Relaxed surfaces of Cs3Sc4Se8 (R-3m)

Miller indices refer to the conventional cell with roughly a = 7.8 Å, c = 25.5 Å. A slab's termination, or an adsorbate's site, needn't be the most stable one. Unless it was free, the lattice is the bulk crystal's, which may come from another functional.

A (21-37) slab (15 Cs, 20 Sc and 40 Se atoms), relaxed in r2SCAN+rVV10 with the first 30 atoms held:
75
Lattice="14.6214 0 0 -0.0428 14.6213 0 0 0 28.2325" pbc="T T F"
Se 13.751 6.094 12.368
Se 6.413 13.385 12.381
Cs 1.041 3.127 12.546
Sc 8.352 3.127 12.546
Sc 1.02 10.438 12.546
Se 2.953 0.16 12.725
Se 10.249 7.491 12.712
Se 9.575 0.867 13.417
Se 2.234 8.173 13.405
Cs 4.165 5.219 13.591
Sc 11.476 5.219 13.591
Sc 4.144 12.53 13.591
Cs 11.455 12.53 13.591
Se 6.097 2.265 13.776
Se 13.377 9.571 13.765
Se 12.703 2.947 14.47
Se 5.378 10.278 14.456
Sc 7.311 0 14.635
Sc -0.021 7.311 14.635
Cs 7.289 7.311 14.635
Se 9.201 4.344 14.814
Se 1.875 11.674 14.801
Se 1.201 5.05 15.505
Se 8.482 12.356 15.494
Cs 3.124 2.092 15.679
Sc 10.435 2.092 15.679
Sc 3.103 9.402 15.679
Cs 10.413 9.402 15.679
Se 12.345 6.449 15.865
Se 5.004 13.755 15.854
Cs 2.149 10.354 7.678
Se 0.301 13.097 8.47
Se 7.692 6.164 8.602
Se 3.999 14.6 9.222
Cs 6.033 11.994 9.277
Sc 6.356 4.216 9.752
Sc 13.575 11.537 9.982
Se 7.482 1.976 10.202
Se 0.101 9.239 10.258
Se 4.044 3.519 10.492
Se 11.241 10.591 10.482
Sc 2.056 13.523 10.518
Cs 9.27 13.681 10.459
Sc 9.148 6.132 10.72
Se 10.556 4.084 11.217
Se 3.224 11.28 11.158
Cs 12.537 1.293 11.322
Cs 5.033 8.356 11.325
Sc 5.123 1.102 11.415
Sc 12.564 8.447 11.659
Se 7.052 5.382 11.961
Se 14.445 12.843 12.017
Se 4.29 7.004 16.424
Se 11.675 14.423 16.441
Sc 13.48 4.234 16.636
Sc 6.312 11.438 16.801
Se 8.158 1.289 16.97
Se 0.81 8.48 17.011
Cs 13.966 11.748 16.977
Sc 9.275 13.704 17.627
Sc 2.057 6.323 17.7
Se 7.387 8.959 17.787
Se 0.325 2.282 17.982
Se 11.308 3.315 17.979
Se 3.93 10.645 17.99
Cs 8.428 5.21 18.129
Sc 12.468 1.095 18.534
Sc 4.991 8.369 18.47
Se 0.318 4.451 19
Se 7.47 12.483 18.975
Cs 5.32 0.374 19.078
Se 3.357 6.961 19.906
Se 13.097 13.684 20.03
Se 10.771 14.227 20.02
Cs 1.372 9.761 20.32

A (10-11) slab (6 Cs, 8 Sc and 16 Se atoms), relaxed in r2SCAN+rVV10 with the first 11 atoms held:
30
Lattice="7.804 0 0 -3.902 8.761 0 0 0 29.1396" pbc="T T F"
Cs 1.951 0.869 12.933
Cs 5.853 0.869 12.933
Sc 0 5.249 12.933
Sc 3.902 5.249 12.933
Se 1.963 4.076 14.418
Se 5.841 4.076 14.418
Se 0 7.298 14.734
Se 3.902 7.29 14.721
Cs 0 1.738 16.199
Sc -1.951 6.118 16.199
Sc 1.951 6.118 16.199
Se 0 5.128 8.002
Se 3.902 3.541 8.462
Cs 0 8.497 8.977
Sc -1.732 4.462 9.755
Sc 1.732 4.462 9.755
Se 3.902 3.076 10.94
Se 0 3.078 11.088
Se -1.964 6.434 11.346
Se 1.964 6.434 11.346
Se 0 4.849 17.629
Se 3.902 4.818 17.584
Se -1.941 8.184 17.983
Se 1.941 8.184 17.983
Sc 3.902 6.777 19.332
Sc 0 6.801 19.373
Cs 1.982 2.842 19.821
Cs 5.822 2.842 19.821
Se -1.956 6.118 20.947
Se 1.956 6.118 20.947

A (11-26) slab (12 Cs, 16 Sc and 32 Se atoms), relaxed in r2SCAN+rVV10 with the first 23 atoms held:
60
Lattice="12.3646 0 0 -4.9256 12.5876 0 0 0 28.67" pbc="T T F"
Se 8.908 5.92 12.484
Se 6.447 12.2 12.482
Cs 0.051 6.068 12.891
Sc 6.233 6.068 12.891
Cs -2.412 12.362 12.891
Sc 3.77 12.362 12.891
Se 3.558 6.215 13.298
Se 1.093 12.523 13.301
Se 8.908 2.268 13.928
Se 6.461 8.568 13.91
Cs 0.051 2.439 14.326
Sc 6.233 2.439 14.326
Sc 3.77 8.733 14.326
Se 3.558 2.61 14.724
Se 1.08 8.897 14.742
Se 6.447 4.942 15.351
Se 3.982 11.25 15.354
Sc 3.77 5.104 15.76
Cs 9.952 5.104 15.76
Sc 1.307 11.398 15.76
Cs 7.49 11.398 15.76
Se 1.093 5.266 16.17
Se -1.368 11.545 16.167
Se 1.121 3.486 8.128
Cs 5.406 4.508 8.368
Se 1.062 1.217 8.925
Se 8.716 4.667 8.902
Sc -1.105 4.638 9.029
Se -0.848 7.073 9.496
Cs 5.172 0.775 9.976
Cs 2.745 6.973 10.003
Sc 8.836 7.123 10.223
Se 8.642 0.956 10.275
Se 6.166 7.24 10.317
Sc 11.195 0.999 10.364
Se -3.527 9.705 10.694
Se -0.984 3.359 11.245
Sc 8.628 3.424 11.502
Sc 6.342 9.568 11.598
Cs 0.053 9.687 11.604
Se 3.664 9.896 11.745
Se 5.998 3.583 11.779
Se 6.32 1.325 16.822
Se 4.011 7.594 16.762
Sc 3.583 1.56 17.032
Sc 1.444 7.796 17.174
Se -1.381 7.87 17.211
Cs 7.332 7.853 17.49
Se 0.965 1.555 17.712
Cs 9.619 0.631 18.281
Se 3.742 3.887 18.278
Sc -1.066 10.146 18.336
Se 1.507 10.281 18.256
Sc 1.099 4.088 18.424
Cs 7.01 3.933 19.015
Se -1.657 4.281 19.113
Sc -1.096 6.731 19.495
Se -3.362 10.527 19.514
Se 1.388 6.531 19.63
Se -1.954 8.999 20.717
